Relaxed structures from a DFT study of a free-standing (-111) film of 3 cation layers cut from monoclinic (P21/c) ZrO2; with 4 × (O replaced by 2 F) on each face per 44 Å² cell

They can include metastable forms, forms that only their symmetry keeps from distorting, and reference structures, such as a clean host or a free molecule. Many lattices were held, and may come from another functional. Learned potentials proposed many of the starting structures, and made any amorphous part.

A film (16 F, 16 O and 12 Zr atoms), relaxed in r2SCAN+rVV10:
44
Lattice="6.7597 0 0 3.2553 6.5656 0 0 0 25.5" pbc="T T F"
F 3.786 4.48 6.998
F 4.982 0.747 7.664
F 7.554 1.627 8.129
F 5.468 6.076 8.219
F 8.48 4.507 8.495
O 5.718 3.541 8.775
Zr 3.869 4.485 8.86
Zr 5.542 1.595 9.273
O 3.489 2.426 9.276
Zr 2.109 1.019 9.593
F 3.252 6.439 9.604
Zr 7.081 4.405 9.959
F 7.425 6.539 10.032
O 7.418 2.361 10.369
O 5.251 5.366 10.517
F 2.419 4.439 10.846
O 5.213 1.926 11.462
O 2.349 1.138 11.823
O 6.991 4.274 12.088
Zr 7.097 2.022 12.473
Zr 5.38 5.669 12.536
O 3.418 6.539 12.545
Zr 3.917 2.08 13.026
O 4.093 4.128 12.954
Zr 8.89 4.998 12.963
O 7.279 6.392 13.411
O 1.906 2.964 13.676
O 5.802 2.175 14.037
F 5.091 6.226 14.654
O 9.019 5.3 14.981
O 3.596 1.738 15.13
F 6.845 4.126 15.468
Zr 7.188 6.261 15.541
Zr 2.145 3.08 15.905
F 4.258 4.227 15.895
O 7.525 1.673 16.223
Zr 5.472 2.505 16.226
Zr 3.641 6.18 16.64
O 5.296 0.559 16.724
F 5.79 6.158 17.005
F 8.803 4.59 17.28
F 3.459 2.472 17.37
F 6.032 3.353 17.835
F 3.722 6.188 18.502

A film (16 F, 16 O and 12 Zr atoms), relaxed in r2SCAN+rVV10:
44
Lattice="6.7597 0 0 3.2553 6.5656 0 0 0 25.5" pbc="T T F"
F 3.705 4.19 6.995
F 4.667 1.273 7.723
F 1.857 1.752 7.752
F 8.307 4.458 8.255
F 5.538 5.646 8.28
Zr 3.604 4.578 8.819
F 5.529 3.405 8.915
O 0.117 0.006 9.104
Zr 2.046 0.874 9.412
Zr 5.426 1.345 9.488
F 3.397 2.562 9.642
Zr 7.095 4.538 9.906
O 7.19 6.56 9.953
O 7.382 2.291 10.18
O 9.021 4.63 10.639
F 5.011 5.232 10.56
O 5.219 1.878 11.508
O 2.312 1.07 11.809
O 6.86 4.265 11.982
Zr 7.185 2.026 12.281
O 0.153 0 12.525
Zr 8.864 4.972 12.644
Zr 5.333 5.691 12.822
O 4.062 4.081 12.873
Zr 3.799 2.035 13.004
O 7.391 6.376 13.379
O 1.858 2.995 13.509
F 5.91 2.219 13.963
O 5.173 6.271 14.699
F 9.196 5.238 14.803
O 3.689 1.906 15.024
Zr 7.14 6.144 15.536
O 6.995 4.129 15.574
Zr 2.184 3.131 15.883
F 4.345 4.287 15.974
O 7.618 1.745 16.295
Zr 5.595 2.62 16.337
O 5.433 0.583 16.409
Zr 3.802 6.276 16.643
F 5.92 6.281 17.141
F 9 4.754 17.177
F 3.48 2.471 17.344
F 5.972 3.168 18.094
F 3.795 6.436 18.505

A film (16 F, 16 O and 12 Zr atoms), relaxed in r2SCAN+rVV10:
44
Lattice="6.7597 0 0 3.2553 6.5656 0 0 0 25.5" pbc="T T F"
F 3.717 4.217 7.021
F 4.68 1.257 7.77
F 1.844 1.735 7.831
F 8.322 4.457 8.304
F 5.543 5.647 8.35
F 5.542 3.398 8.944
Zr 3.624 4.574 8.851
O 3.381 6.559 9.179
Zr 2.04 0.881 9.505
Zr 5.434 1.337 9.537
F 3.402 2.565 9.67
Zr 7.108 4.519 9.95
O 7.194 6.549 10.018
O 7.376 2.293 10.255
F 5.021 5.206 10.622
O 9.035 4.618 10.692
O 5.185 1.894 11.527
O 2.329 1.071 11.907
O 6.875 4.285 12.041
Zr 7.137 2.043 12.417
O 3.432 6.555 12.566
Zr 8.894 4.968 12.676
Zr 5.365 5.694 12.824
O 4.067 4.107 12.935
Zr 3.867 2.053 13.084
O 7.384 6.376 13.46
O 1.915 3.025 13.593
O 5.819 2.203 13.975
O 5.223 6.044 14.809
F 9.237 5.456 14.879
O 3.627 1.804 15.247
O 7.065 4.113 15.484
Zr 7.15 6.143 15.551
F 0.842 1.532 15.831
Zr 5.57 2.76 15.965
Zr 2.204 3.215 15.997
O 4.118 4.103 16.322
F 5.461 0.698 16.556
Zr 3.874 6.089 16.649
F 8.717 5.015 17.152
F 5.936 6.204 17.197
F 2.4 2.361 17.67
F 6.323 2.839 17.732
F 3.781 6.448 18.479
